Relaxed structures from a DFT study of the asymmetric 56.4° tilt grain boundary about [111], (-5 9 -4)/(-18 7 11) in fcc Ir

They can include metastable forms and reference structures, such as a clean host or a free molecule. Learned potentials proposed many of the starting structures, and made any amorphous part.

A form of the boundary (Ir356), relaxed in r2SCAN:
356
Lattice="6.6597 0 -0.0018 -2.2199 24.5947 0.0023 0.007 -5.6457 31.4919" pbc="T T T"
Ir 4.422 8.877 0.09
Ir 0.029 18.436 0.121
Ir 4.435 11.592 0.334
Ir 0.027 21.16 0.266
Ir 0.008 23.892 0.379
Ir 2.208 2.037 0.478
Ir 2.193 4.767 0.588
Ir 4.447 14.309 0.581
Ir 2.199 7.474 0.778
Ir 4.46 17.026 0.815
Ir 2.211 10.185 1.007
Ir 4.469 19.747 0.978
Ir 4.459 22.466 1.097
Ir -0.005 0.6 1.19
Ir -0.023 3.337 1.29
Ir 2.223 12.9 1.253
Ir -0.027 6.076 1.428
Ir 2.235 15.617 1.496
Ir -0.021 8.781 1.646
Ir 2.247 18.335 1.71
Ir 2.245 21.044 1.828
Ir -0.009 11.492 1.888
Ir 2.23 23.763 1.924
Ir 4.424 1.913 2.011
Ir 4.413 4.665 2.125
Ir 0.003 14.209 2.135
Ir 4.416 7.371 2.326
Ir 0.014 16.93 2.371
Ir 4.425 10.082 2.559
Ir 0.021 19.649 2.559
Ir 0.019 22.363 2.683
Ir 2.216 0.497 2.751
Ir 4.438 12.798 2.804
Ir 2.206 3.246 2.866
Ir 2.202 5.962 3.032
Ir 4.45 15.517 3.048
Ir 2.211 8.671 3.254
Ir 4.462 18.243 3.264
Ir 4.465 20.955 3.411
Ir -0.006 1.818 3.537
Ir 2.221 11.384 3.493
Ir 4.452 23.665 3.484
Ir -0.018 4.571 3.651
Ir 2.232 14.103 3.742
Ir -0.011 7.267 3.853
Ir 2.246 16.831 3.975
Ir -0.003 9.975 4.089
Ir 2.254 19.556 4.165
Ir 2.246 22.262 4.238
Ir 4.439 0.398 4.267
Ir 0.007 12.694 4.336
Ir 4.414 3.178 4.36
Ir 4.412 5.869 4.587
Ir 0.021 15.421 4.585
Ir 4.423 8.569 4.814
Ir 0.03 18.152 4.816
Ir 0.039 20.871 5.001
Ir 2.211 1.743 5.103
Ir 4.434 11.279 5.056
Ir 0.012 23.586 5.087
Ir 2.22 4.443 5.307
Ir 4.444 14 5.309
Ir 2.223 7.15 5.519
Ir 4.456 16.727 5.56
Ir 2.229 9.855 5.748
Ir -0.005 3.068 5.825
Ir 4.466 19.454 5.775
Ir 4.484 22.177 5.847
Ir 0.041 0.305 5.867
Ir 2.238 12.57 5.998
Ir -0.02 5.754 6.056
Ir 2.244 15.3 6.245
Ir -0.013 8.45 6.283
Ir 4.493 1.669 6.53
Ir -0.003 11.162 6.526
Ir 2.246 18.05 6.479
Ir 4.448 -1.088 6.592
Ir 2.249 20.78 6.647
Ir 4.471 4.336 6.749
Ir 0.006 13.89 6.779
Ir 4.48 7.029 6.985
Ir 0.017 16.635 7.035
Ir 4.487 9.736 7.224
Ir 0.024 19.392 7.291
Ir 2.307 0.384 7.366
Ir 4.495 12.448 7.475
Ir 0.073 22.162 7.52
Ir 4.497 15.171 7.733
Ir 1.167 4.229 7.829
Ir -0.024 1.773 8.037
Ir 4.489 17.923 7.993
Ir 1.159 6.933 8.057
Ir 6.452 -1.416 8.237
Ir 4.467 20.642 8.246
Ir 1.165 9.63 8.295
Ir 3.28 2.78 8.493
Ir 1.17 12.355 8.548
Ir 4.571 0.37 8.723
Ir 3.309 5.503 8.75
Ir 1.17 15.082 8.814
Ir 3.325 8.205 9.001
Ir 1.155 17.825 9.098
Ir 5.554 4.026 9.235
Ir 3.331 10.91 9.251
Ir 1.115 20.582 9.417
Ir 5.563 6.778 9.51
Ir 3.339 13.63 9.507
Ir 1.116 0.135 9.67
Ir 5.565 9.477 9.765
Ir 3.349 16.371 9.782
Ir 3.192 -1.453 9.937
Ir 1.13 2.743 10.038
Ir -1.087 12.196 10.018
Ir 3.348 19.1 10.083
Ir 1.09 5.387 10.221
Ir -1.082 14.922 10.297
Ir 3.378 21.819 10.388
Ir 1.102 8.074 10.467
Ir -1.086 17.656 10.612
Ir 3.281 1.309 10.664
Ir 1.108 10.767 10.708
Ir 3.347 3.944 10.912
Ir 1.117 13.474 10.969
Ir -1.088 20.363 11.004
Ir 5.547 -0.137 11.091
Ir 3.326 6.616 11.177
Ir 1.128 16.196 11.253
Ir 3.333 9.311 11.431
Ir 5.524 2.53 11.495
Ir 1.09 -1.597 11.577
Ir 1.13 18.904 11.584
Ir 3.343 12.015 11.68
Ir 5.542 5.202 11.753
Ir 5.547 7.885 12.018
Ir 3.355 14.73 11.951
Ir 1.129 21.571 12.04
Ir 1.054 1.079 12.098
Ir -1.103 10.58 12.269
Ir 3.357 17.451 12.265
Ir 1.084 3.779 12.452
Ir -1.094 13.288 12.531
Ir 3.302 -0.383 12.631
Ir 3.357 20.147 12.629
Ir 1.095 6.449 12.704
Ir -1.081 15.999 12.823
Ir 1.102 9.136 12.953
Ir 5.532 -1.805 13.128
Ir 3.293 2.323 13.066
Ir 1.113 11.835 13.204
Ir -1.081 18.699 13.186
Ir 3.31 5.013 13.364
Ir 1.121 14.539 13.47
Ir 5.52 0.886 13.604
Ir 3.318 7.696 13.618
Ir -1.105 21.354 13.661
Ir 1.134 17.25 13.804
Ir 3.324 10.39 13.869
Ir 5.528 3.577 13.975
Ir 3.336 13.089 14.119
Ir 1.08 -0.572 14.168
Ir 5.537 6.26 14.243
Ir 1.124 19.936 14.203
Ir 3.347 15.791 14.408
Ir 5.547 8.95 14.497
Ir 1.079 2.119 14.598
Ir 3.313 -2.009 14.707
Ir -1.102 11.647 14.748
Ir 3.352 18.492 14.785
Ir 1.089 4.811 14.906
Ir -1.09 14.348 15.028
Ir 3.301 0.667 15.163
Ir 1.099 7.504 15.166
Ir 3.338 21.167 15.23
Ir -1.08 17.044 15.341
Ir 1.109 10.2 15.414
Ir 3.303 3.362 15.539
Ir 5.524 -0.764 15.718
Ir 1.125 12.895 15.668
Ir 3.314 6.056 15.824
Ir -1.085 19.715 15.775
Ir 1.135 15.59 15.953
Ir 3.329 8.751 16.078
Ir 5.519 1.907 16.151
Ir 1.101 -2.215 16.262
Ir 3.34 11.447 16.326
Ir 1.138 18.284 16.33
Ir 5.529 4.603 16.465
Ir 3.349 14.141 16.587
Ir 1.087 0.459 16.708
Ir 5.54 7.304 16.744
Ir 1.126 20.96 16.785
Ir 3.36 16.832 16.894
Ir -1.109 10.001 16.995
Ir 1.092 3.16 17.085
Ir -1.099 12.691 17.249
Ir 3.315 -0.984 17.29
Ir 3.358 19.524 17.324
Ir 1.102 5.863 17.373
Ir -1.089 15.374 17.518
Ir 1.114 8.561 17.624
Ir 3.304 1.701 17.688
Ir 5.543 -2.403 17.831
Ir 1.12 11.255 17.874
Ir -1.081 18.066 17.889
Ir 3.317 4.413 18.023
Ir 1.128 13.938 18.128
Ir 5.519 0.252 18.306
Ir 3.325 7.116 18.289
Ir 1.146 16.628 18.426
Ir -1.094 20.756 18.365
Ir 3.336 9.815 18.539
Ir 5.519 2.953 18.669
Ir 3.344 12.502 18.788
Ir 1.082 -1.196 18.863
Ir 1.136 19.335 18.861
Ir 5.532 5.663 18.962
Ir 3.354 15.172 19.041
Ir 1.082 1.5 19.227
Ir 5.542 8.371 19.224
Ir 3.385 17.873 19.394
Ir 3.309 -2.62 19.453
Ir 1.084 4.221 19.541
Ir -1.109 11.066 19.474
Ir -1.104 13.75 19.739
Ir 1.095 6.936 19.812
Ir 3.309 0.047 19.909
Ir 3.348 20.549 19.916
Ir -1.085 16.422 19.997
Ir 1.105 9.64 20.062
Ir 3.311 2.755 20.239
Ir 1.112 12.335 20.315
Ir -1.108 19.088 20.401
Ir 5.526 -1.412 20.488
Ir 3.321 5.478 20.523
Ir 1.091 15.007 20.58
Ir 3.331 8.184 20.785
Ir 1.158 17.642 20.828
Ir 5.524 1.295 20.88
Ir 3.336 10.877 21.025
Ir 1.061 -2.868 21.104
Ir 5.52 4.029 21.196
Ir 3.349 13.564 21.271
Ir 1.091 -0.149 21.409
Ir 5.525 6.755 21.474
Ir 3.309 16.208 21.455
Ir 1.246 20.404 21.555
Ir 1.089 2.581 21.711
Ir -1.126 9.475 21.727
Ir 3.323 18.816 21.822
Ir 1.099 5.321 21.985
Ir -1.124 12.174 21.982
Ir 3.323 -1.631 22.075
Ir 1.107 8.042 22.242
Ir -1.115 14.925 22.258
Ir 3.283 1.126 22.394
Ir 1.113 10.747 22.492
Ir 3.268 3.869 22.678
Ir 1.13 13.448 22.742
Ir -0.133 18.581 22.769
Ir 3.269 6.596 22.944
Ir 1.158 16.171 22.999
Ir -0.028 -1.69 23.246
Ir 3.274 9.322 23.198
Ir -2.014 20.367 23.255
Ir 3.279 12.018 23.435
Ir -0.05 1.029 23.5
Ir 4.463 17.179 23.456
Ir 3.271 14.722 23.664
Ir -0.059 3.78 23.759
Ir 4.366 -3.211 23.972
Ir -0.056 6.503 24.017
Ir 2.131 18.568 24.126
Ir 4.414 -0.441 24.201
Ir -0.048 9.215 24.269
Ir 4.422 2.316 24.457
Ir -0.042 11.922 24.508
Ir 4.433 5.061 24.714
Ir -0.033 14.615 24.743
Ir 2.19 -1.829 24.846
Ir -0.01 20.039 24.9
Ir 2.193 0.901 25.013
Ir 4.442 7.79 24.966
Ir -0.055 17.282 24.963
Ir 2.194 3.651 25.247
Ir 4.452 10.501 25.209
Ir 4.458 13.198 25.436
Ir 2.201 6.381 25.494
Ir -0.046 -3.226 25.645
Ir 4.397 18.646 25.626
Ir -0.027 -0.503 25.717
Ir 2.209 9.097 25.744
Ir 4.443 15.883 25.667
Ir -0.018 2.224 25.933
Ir 2.215 11.802 25.974
Ir -0.006 4.951 26.183
Ir 2.218 14.508 26.185
Ir 4.427 -4.635 26.405
Ir 0.004 7.672 26.436
Ir 2.228 17.208 26.389
Ir 4.4 -1.92 26.491
Ir 4.408 0.799 26.677
Ir 0.016 10.382 26.679
Ir 4.417 3.53 26.907
Ir 0.026 13.082 26.906
Ir 0.025 15.773 27.132
Ir 4.431 6.258 27.156
Ir 0 18.553 27.225
Ir 2.193 -3.311 27.254
Ir 2.184 -0.605 27.327
Ir 4.442 8.977 27.403
Ir 2.192 2.12 27.518
Ir 4.45 11.684 27.64
Ir 2.207 4.848 27.75
Ir 4.457 14.381 27.842
Ir -0.014 -4.713 28.008
Ir 2.218 7.567 27.999
Ir 4.445 17.133 27.955
Ir -0.026 -2.004 28.082
Ir -0.023 0.708 28.228
Ir 2.227 10.28 28.239
Ir -0.011 3.434 28.444
Ir 2.237 12.989 28.461
Ir 2.232 15.705 28.627
Ir 0.001 6.153 28.688
Ir 2.222 18.454 28.742
Ir 4.42 -3.411 28.809
Ir 4.418 -0.697 28.934
Ir 0.014 8.869 28.933
Ir 4.425 2.021 29.121
Ir 0.022 11.58 29.166
Ir 4.435 4.742 29.357
Ir 0.026 14.286 29.368
Ir 0.015 17.039 29.481
Ir 2.209 -4.812 29.569
Ir 4.447 7.459 29.605
Ir 2.194 -2.092 29.664
Ir 2.192 0.616 29.783
Ir 4.459 10.17 29.847
Ir 2.203 3.335 29.996
Ir 4.466 12.876 30.064
Ir 2.215 6.051 30.239
Ir 4.461 15.614 30.202
Ir 4.444 18.351 30.302
Ir -0.021 -3.515 30.395
Ir -0.03 -0.796 30.514
Ir 2.228 8.766 30.485
Ir -0.021 1.925 30.677
Ir 2.239 11.477 30.714
Ir -0.008 4.642 30.911
Ir 2.246 14.184 30.904
Ir 2.231 16.915 31.015
Ir 4.431 -4.941 31.113
Ir 4.412 -2.208 31.227
Ir 0.004 7.359 31.158
Ir 4.41 0.515 31.371
Ir 0.017 10.074 31.402

A form of the boundary (Ir356), relaxed in r2SCAN:
356
Lattice="6.6597 0 -0.0016 -2.2199 24.5947 -0.0035 0.0193 -5.6106 31.5039" pbc="T T T"
Ir 4.422 8.88 0.086
Ir 0.03 18.436 0.124
Ir 4.435 11.593 0.333
Ir 0.021 21.16 0.26
Ir 0.008 23.89 0.373
Ir 2.209 2.031 0.478
Ir 2.195 4.766 0.589
Ir 4.448 14.305 0.587
Ir 2.198 7.484 0.763
Ir 4.459 17.027 0.815
Ir 2.211 10.187 1.004
Ir 4.467 19.748 0.976
Ir 4.457 22.469 1.093
Ir -0.004 0.6 1.192
Ir -0.021 3.338 1.297
Ir 2.222 12.897 1.255
Ir -0.023 6.076 1.43
Ir 2.236 15.613 1.503
Ir -0.018 8.786 1.635
Ir 2.247 18.334 1.711
Ir 2.242 21.045 1.822
Ir -0.008 11.489 1.89
Ir 2.226 23.768 1.928
Ir 4.427 1.909 2.021
Ir 4.416 4.664 2.125
Ir 0.003 14.205 2.141
Ir 4.417 7.377 2.315
Ir 0.013 16.928 2.374
Ir 4.425 10.081 2.559
Ir 0.02 19.647 2.554
Ir 0.018 22.366 2.679
Ir 2.213 0.503 2.767
Ir 4.437 12.794 2.806
Ir 2.209 3.239 2.859
Ir 2.205 5.968 3.018
Ir 4.451 15.515 3.051
Ir 2.211 8.672 3.248
Ir 4.46 18.242 3.264
Ir 4.462 20.955 3.407
Ir 2.222 11.381 3.495
Ir 4.443 23.67 3.487
Ir -0.007 1.818 3.554
Ir -0.018 4.569 3.662
Ir 2.233 14.101 3.744
Ir -0.016 7.272 3.849
Ir 2.246 16.828 3.977
Ir -0.004 9.971 4.091
Ir 2.255 19.553 4.161
Ir 2.24 22.258 4.23
Ir 4.436 0.411 4.285
Ir 0.008 12.687 4.341
Ir 4.432 3.163 4.363
Ir 4.408 5.88 4.55
Ir 0.022 15.415 4.587
Ir 4.418 8.568 4.816
Ir 0.03 18.152 4.815
Ir 0.037 20.868 4.999
Ir 2.208 1.759 5.132
Ir 4.434 11.273 5.061
Ir 0.005 23.577 5.071
Ir 2.211 4.469 5.245
Ir 4.445 13.994 5.311
Ir 2.214 7.141 5.522
Ir 4.458 16.724 5.56
Ir 2.226 9.848 5.748
Ir 4.467 19.449 5.772
Ir 4.477 22.167 5.843
Ir 0.023 0.298 5.852
Ir 0.016 3.101 5.879
Ir -0.004 5.769 6.036
Ir 2.238 12.563 5.999
Ir 2.246 15.295 6.246
Ir -0.015 8.438 6.293
Ir -0.003 11.151 6.531
Ir 2.246 18.049 6.48
Ir 4.446 -1.101 6.587
Ir 4.429 1.682 6.612
Ir 2.253 20.777 6.638
Ir 4.46 4.364 6.728
Ir 0.009 13.886 6.781
Ir 4.462 7.018 6.98
Ir 0.02 16.629 7.037
Ir 4.483 9.721 7.228
Ir 0.025 19.379 7.287
Ir 2.289 0.294 7.358
Ir 4.496 12.443 7.477
Ir 0.072 22.149 7.524
Ir 2.247 3.122 7.569
Ir 4.5 15.169 7.733
Ir -0.034 1.711 8.048
Ir 4.491 17.922 7.991
Ir 1.169 6.876 8.076
Ir 6.48 -1.393 8.221
Ir 4.469 20.653 8.236
Ir -0.019 4.389 8.266
Ir 1.174 9.616 8.3
Ir 1.178 12.337 8.546
Ir 4.55 0.285 8.746
Ir 3.305 5.433 8.766
Ir 1.179 15.074 8.812
Ir 4.508 2.954 8.963
Ir 3.326 8.169 9.006
Ir 1.164 17.828 9.098
Ir 3.34 10.894 9.25
Ir 1.125 20.574 9.409
Ir 5.568 6.676 9.487
Ir 3.346 13.628 9.507
Ir 1.145 0.149 9.697
Ir 5.576 9.459 9.755
Ir 3.357 16.371 9.781
Ir 3.172 -1.493 9.937
Ir 1.135 2.772 10.025
Ir -1.079 12.178 10.02
Ir 3.356 19.111 10.078
Ir 1.131 5.416 10.309
Ir -1.073 14.92 10.294
Ir 3.393 21.837 10.387
Ir 1.105 8.076 10.475
Ir -1.078 17.666 10.607
Ir 3.275 1.358 10.655
Ir 1.118 10.765 10.71
Ir 3.314 3.99 10.99
Ir 1.126 13.478 10.964
Ir -1.08 20.372 11.009
Ir 5.57 -0.119 11.116
Ir 3.354 6.614 11.183
Ir 1.135 16.201 11.249
Ir 3.345 9.311 11.429
Ir 5.539 2.58 11.455
Ir 1.096 -1.582 11.594
Ir 1.139 18.91 11.582
Ir 3.351 12.021 11.679
Ir 5.546 5.22 11.806
Ir 3.364 14.737 11.947
Ir 5.555 7.891 12.017
Ir 1.069 1.116 12.089
Ir 1.14 21.582 12.054
Ir -1.095 10.586 12.268
Ir 3.368 17.463 12.258
Ir 1.073 3.791 12.465
Ir -1.086 13.291 12.526
Ir 3.318 -0.357 12.624
Ir 3.364 20.158 12.629
Ir 1.101 6.466 12.728
Ir -1.071 16.008 12.815
Ir 1.113 9.146 12.959
Ir 5.538 -1.788 13.135
Ir 3.299 2.34 13.095
Ir 1.12 11.839 13.196
Ir -1.073 18.714 13.184
Ir 3.316 5.027 13.399
Ir 1.132 14.547 13.463
Ir 5.522 0.907 13.61
Ir 3.328 7.713 13.633
Ir -1.1 21.364 13.675
Ir 1.142 17.263 13.801
Ir 3.335 10.4 13.864
Ir 5.531 3.588 13.985
Ir 3.343 13.099 14.115
Ir 1.087 -0.552 14.169
Ir 1.13 19.948 14.206
Ir 5.544 6.279 14.275
Ir 3.357 15.804 14.4
Ir 5.554 8.966 14.503
Ir 1.079 2.134 14.614
Ir 3.317 -1.993 14.699
Ir -1.095 11.659 14.754
Ir 3.358 18.506 14.783
Ir 1.092 4.824 14.935
Ir -1.082 14.363 15.012
Ir 3.302 0.681 15.178
Ir 1.108 7.52 15.18
Ir 3.345 21.18 15.236
Ir -1.073 17.057 15.335
Ir 1.118 10.211 15.417
Ir 3.308 3.374 15.559
Ir 5.53 -0.742 15.714
Ir 1.133 12.908 15.657
Ir 3.319 6.071 15.846
Ir -1.079 19.72 15.789
Ir 1.144 15.605 15.944
Ir 3.334 8.767 16.086
Ir 5.524 1.922 16.168
Ir 1.107 -2.201 16.267
Ir 3.344 11.459 16.323
Ir 1.149 18.298 16.325
Ir 5.534 4.616 16.491
Ir 3.36 14.154 16.568
Ir 1.094 0.473 16.72
Ir 5.546 7.319 16.749
Ir 1.134 20.972 16.804
Ir 3.373 16.845 16.889
Ir -1.102 10.013 17
Ir 1.094 3.175 17.103
Ir -1.093 12.7 17.228
Ir 3.321 -0.97 17.297
Ir 3.364 19.531 17.334
Ir 1.109 5.88 17.388
Ir -1.079 15.391 17.518
Ir 1.116 8.579 17.639
Ir 3.31 1.716 17.702
Ir 5.551 -2.385 17.828
Ir 1.124 11.266 17.87
Ir -1.07 18.072 17.893
Ir 3.32 4.432 18.04
Ir 1.136 13.952 18.104
Ir 5.524 0.265 18.319
Ir 3.332 7.139 18.307
Ir 1.153 16.639 18.408
Ir -1.086 20.767 18.368
Ir 3.339 9.833 18.544
Ir 5.522 2.971 18.688
Ir 3.351 12.513 18.775
Ir 1.088 -1.18 18.874
Ir 1.134 19.336 18.879
Ir 5.537 5.687 18.977
Ir 3.379 15.188 19.038
Ir 1.084 1.516 19.245
Ir 5.546 8.393 19.235
Ir 3.312 -2.603 19.449
Ir 3.383 17.862 19.414
Ir -1.104 11.088 19.486
Ir 1.088 4.242 19.556
Ir -1.094 13.759 19.697
Ir 1.1 6.958 19.824
Ir 3.312 0.069 19.921
Ir 3.355 20.561 19.909
Ir -1.087 16.399 20.048
Ir 1.106 9.668 20.074
Ir 3.317 2.778 20.254
Ir 1.097 12.365 20.32
Ir -1.118 19.098 20.387
Ir 5.531 -1.393 20.494
Ir 3.326 5.5 20.539
Ir 1.137 14.989 20.513
Ir 3.333 8.214 20.793
Ir 1.176 17.621 20.848
Ir 5.53 1.313 20.896
Ir 3.346 10.903 21.028
Ir 1.059 -2.858 21.116
Ir 5.525 4.059 21.209
Ir 3.32 13.563 21.194
Ir 1.095 -0.132 21.425
Ir 5.531 6.801 21.483
Ir 3.317 16.207 21.478
Ir 1.28 20.472 21.566
Ir 1.095 2.608 21.722
Ir -1.125 9.52 21.748
Ir 3.307 18.83 21.806
Ir 1.105 5.35 21.996
Ir -1.116 12.303 22.016
Ir 3.327 -1.595 22.094
Ir 1.112 8.085 22.253
Ir 3.287 1.151 22.405
Ir 1.125 10.81 22.497
Ir -0.057 16.025 22.54
Ir 3.272 3.905 22.691
Ir 1.147 13.546 22.737
Ir -0.099 18.694 22.757
Ir 3.273 6.642 22.957
Ir 3.277 9.363 23.203
Ir 4.47 14.589 23.237
Ir -0.017 -1.675 23.267
Ir -2.028 20.371 23.282
Ir 3.282 12.103 23.427
Ir -0.04 1.056 23.512
Ir 4.485 17.268 23.455
Ir -0.049 3.81 23.77
Ir 2.205 15.857 23.934
Ir 4.379 -3.171 23.979
Ir -0.044 6.536 24.026
Ir 2.162 18.685 24.145
Ir 4.426 -0.4 24.216
Ir -0.031 9.258 24.275
Ir 4.432 2.349 24.466
Ir -0.01 11.96 24.523
Ir 4.443 5.092 24.722
Ir -0.009 14.615 24.775
Ir 2.198 -1.798 24.865
Ir 0.023 17.297 24.891
Ir 0.005 20.08 24.916
Ir 2.205 0.93 25.023
Ir 4.455 7.828 24.972
Ir 4.467 10.541 25.21
Ir 2.205 3.684 25.257
Ir 2.213 6.416 25.504
Ir 4.456 13.209 25.467
Ir 4.436 15.878 25.624
Ir -0.026 -3.189 25.66
Ir -0.016 -0.47 25.731
Ir 4.429 18.681 25.651
Ir 2.225 9.13 25.755
Ir -0.007 2.255 25.943
Ir 2.238 11.838 25.981
Ir 0.007 4.984 26.192
Ir 2.241 14.51 26.258
Ir 4.446 -4.598 26.432
Ir 0.018 7.706 26.442
Ir 2.243 17.22 26.371
Ir 4.415 -1.89 26.504
Ir 4.421 0.827 26.688
Ir 0.034 10.411 26.687
Ir 4.429 3.563 26.916
Ir 0.043 13.098 26.953
Ir 0.02 15.815 27.14
Ir 4.443 6.292 27.162
Ir 0.016 18.568 27.218
Ir 2.211 -3.279 27.273
Ir 2.197 -0.574 27.342
Ir 4.456 9.008 27.412
Ir 2.205 2.15 27.526
Ir 4.468 11.707 27.654
Ir 2.219 4.878 27.759
Ir 4.47 14.41 27.841
Ir 4.459 17.16 27.949
Ir 0.009 -4.691 28.016
Ir 2.23 7.598 28.008
Ir -0.011 -1.976 28.096
Ir -0.008 0.737 28.239
Ir 2.241 10.306 28.255
Ir 0 3.464 28.452
Ir 2.247 13.011 28.485
Ir 2.243 15.74 28.644
Ir 0.014 6.185 28.697
Ir 2.238 18.476 28.736
Ir 4.434 -3.387 28.824
Ir 4.431 -0.668 28.949
Ir 0.027 8.898 28.944
Ir 4.438 2.051 29.129
Ir 0.035 11.601 29.188
Ir 4.449 4.773 29.362
Ir 0.035 14.315 29.378
Ir 0.025 17.07 29.482
Ir 2.225 -4.789 29.575
Ir 4.46 7.49 29.613
Ir 2.209 -2.066 29.681
Ir 2.205 0.645 29.792
Ir 4.47 10.193 29.868
Ir 2.216 3.365 30
Ir 4.475 12.903 30.073
Ir 2.23 6.081 30.248
Ir 4.473 15.641 30.206
Ir 4.455 18.379 30.311
Ir -0.006 -3.49 30.41
Ir -0.015 -0.769 30.527
Ir 2.241 8.792 30.499
Ir -0.008 1.952 30.688
Ir 2.253 11.495 30.74
Ir 0.004 4.674 30.916
Ir 2.256 14.213 30.914
Ir 2.242 16.948 31.025
Ir 4.443 -4.911 31.13
Ir 4.43 -2.181 31.243
Ir 0.016 7.386 31.17
Ir 4.422 0.543 31.379
Ir 0.03 10.099 31.417
